Relaxed crystal structures

SrPtH3 (C2/c), relaxed in r2SCAN+rVV10:
{"group": "C2/c", "cell": {"a": 7.848, "b": 10.2, "c": 6.772, "beta": 109.72}, "sites": [["Sr", "4e", 0, 0.0882, 0.25], ["Sr", "4e", 0, 0.6566, 0.25], ["Pt", "8f", 0.182, 0.3688, 0.3045], ["H", "8f", 0.0931, 0.1229, 0.6336], ["H", "8f", 0.1727, 0.2579, 0.1216], ["H", "8f", 0.1802, 0.4735, 0.488]]}

CsGeH3 (P21/m), relaxed in r2SCAN+rVV10:
{"group": "P2_1/m", "cell": {"a": 5.089, "b": 5.818, "c": 7.396, "beta": 107.9}, "sites": [["Cs", "2e", 0.3896, 0.25, 0.753], ["Ge", "2e", 0.0689, 0.25, 0.1835], ["H", "2e", 0.3756, 0.25, 0.1694], ["H", "4f", 0.1445, 0.0516, 0.3415]]}

CsSnH3 (R3m), relaxed in r2SCAN+rVV10:
{"group": "R3m", "cell": {"a": 6.823, "c": 8.026}, "sites": [["Cs", "3a", 0, 0, 0], ["Sn", "3a", 0, 0, 0.5127], ["H", "9b", 0.1251, 0.2502, 0.3815]]}

RbSnH3 (R3m), relaxed in r2SCAN+rVV10:
{"group": "R3m", "cell": {"a": 6.826, "c": 7.556}, "sites": [["Rb", "3a", 0, 0, 0], ["Sn", "3a", 0, 0, 0.5119], ["H", "9b", 0.1251, 0.2502, 0.3723]]}

CsGeH3 (R3m), relaxed in r2SCAN+rVV10:
{"group": "R3m", "cell": {"a": 6.491, "c": 7.822}, "sites": [["Cs", "3a", 0, 0, 0], ["Ge", "3a", 0, 0, 0.5099], ["H", "9b", 0.1179, 0.2358, 0.3944]]}

RbGeH3 (R3m), relaxed in r2SCAN+rVV10:
{"group": "R3m", "cell": {"a": 6.386, "c": 7.392}, "sites": [["Rb", "3a", 0, 0, 0], ["Ge", "3a", 0, 0, 0.5131], ["H", "9b", 0.1202, 0.2404, 0.3913]]}

BaPtH3 (C2/c), relaxed in r2SCAN+rVV10:
{"group": "C2/c", "cell": {"a": 8.074, "b": 10.799, "c": 7.114, "beta": 108.52}, "sites": [["Ba", "4e", 0, 0.0873, 0.25], ["Ba", "4e", 0, 0.6507, 0.25], ["Pt", "8f", 0.1767, 0.3655, 0.3021], ["H", "8f", 0.1056, 0.1278, 0.6387], ["H", "8f", 0.1705, 0.2678, 0.1201], ["H", "8f", 0.1734, 0.4598, 0.4819]]}

RaPtH3 (C2/c), relaxed in r2SCAN+rVV10:
{"group": "C2/c", "cell": {"a": 8.212, "b": 11.085, "c": 7.316, "beta": 108.23}, "sites": [["Ra", "4e", 0, 0.0883, 0.25], ["Ra", "4e", 0, 0.6503, 0.25], ["Pt", "8f", 0.174, 0.3657, 0.3008], ["H", "8f", 0.1121, 0.1276, 0.6398], ["H", "8f", 0.1702, 0.2731, 0.1216], ["H", "8f", 0.169, 0.4551, 0.4777]]}

CsPdH3 (Immm), relaxed in r2SCAN+rVV10:
{"group": "Immm", "cell": {"a": 5.372, "b": 4.858, "c": 14.855}, "sites": [["Cs", "4i", 0, 0, 0.3699], ["Pd", "4i", 0, 0, 0.0889], ["H", "8m", 0.1802, 0, 0.1724], ["H", "4e", 0.2265, 0, 0]]}

BaPtH3 (I4/mmm), relaxed in r2SCAN+rVV10:
{"group": "I4/mmm", "cell": {"a": 5.714, "c": 8.227}, "sites": [["Ba", "4d", 0, 0.5, 0.25], ["Pt", "2a", 0, 0, 0], ["Pt", "2b", 0, 0, 0.5], ["H", "8h", 0.2094, 0.2094, 0], ["H", "4e", 0, 0, 0.2965]]}

RaPtH3 (I4/mmm), relaxed in r2SCAN+rVV10:
{"group": "I4/mmm", "cell": {"a": 5.872, "c": 8.375}, "sites": [["Ra", "4d", 0, 0.5, 0.25], ["Pt", "2a", 0, 0, 0], ["Pt", "2b", 0, 0, 0.5], ["H", "8h", 0.2021, 0.2021, 0], ["H", "4e", 0, 0, 0.3006]]}

RbAuH3 (I4/mmm), relaxed in r2SCAN+rVV10:
{"group": "I4/mmm", "cell": {"a": 6.002, "c": 8.591}, "sites": [["Rb", "4d", 0, 0.5, 0.25], ["Au", "2a", 0, 0, 0], ["Au", "2b", 0, 0, 0.5], ["H", "8h", 0.1943, 0.1943, 0], ["H", "4e", 0, 0, 0.3074]]}

KAuH3 (I4/mmm), relaxed in r2SCAN+rVV10:
{"group": "I4/mmm", "cell": {"a": 5.749, "c": 8.338}, "sites": [["K", "4d", 0, 0.5, 0.25], ["Au", "2a", 0, 0, 0], ["Au", "2b", 0, 0, 0.5], ["H", "8h", 0.2043, 0.2043, 0], ["H", "4e", 0, 0, 0.3009]]}

RbAgH3 (I4/mmm), relaxed in r2SCAN+rVV10:
{"group": "I4/mmm", "cell": {"a": 5.799, "c": 8.903}, "sites": [["Rb", "4d", 0, 0.5, 0.25], ["Ag", "2a", 0, 0, 0], ["Ag", "2b", 0, 0, 0.5], ["H", "8h", 0.2049, 0.2049, 0], ["H", "4e", 0, 0, 0.3075]]}

KAuH3 (P4/mbm), relaxed in r2SCAN+rVV10:
{"group": "P4/mbm", "cell": {"a": 5.852, "c": 8.12}, "sites": [["K", "4e", 0, 0, 0.2627], ["Au", "2d", 0, 0.5, 0], ["Au", "2c", 0, 0.5, 0.5], ["H", "4f", 0, 0.5, 0.2047], ["H", "4g", 0.1994, 0.6994, 0], ["H", "4h", 0.2991, 0.7991, 0.5]]}

KAuH3 (Cmmm), relaxed in r2SCAN+rVV10:
{"group": "Cmmm", "cell": {"a": 8.004, "b": 10.38, "c": 3.399}, "sites": [["K", "4e", 0.25, 0.25, 0], ["Au", "2c", 0.5, 0, 0.5], ["Au", "2d", 0, 0, 0.5], ["H", "4h", 0.208, 0, 0.5], ["H", "4j", 0, 0.1568, 0.5], ["H", "4j", 0, 0.3419, 0.5]]}
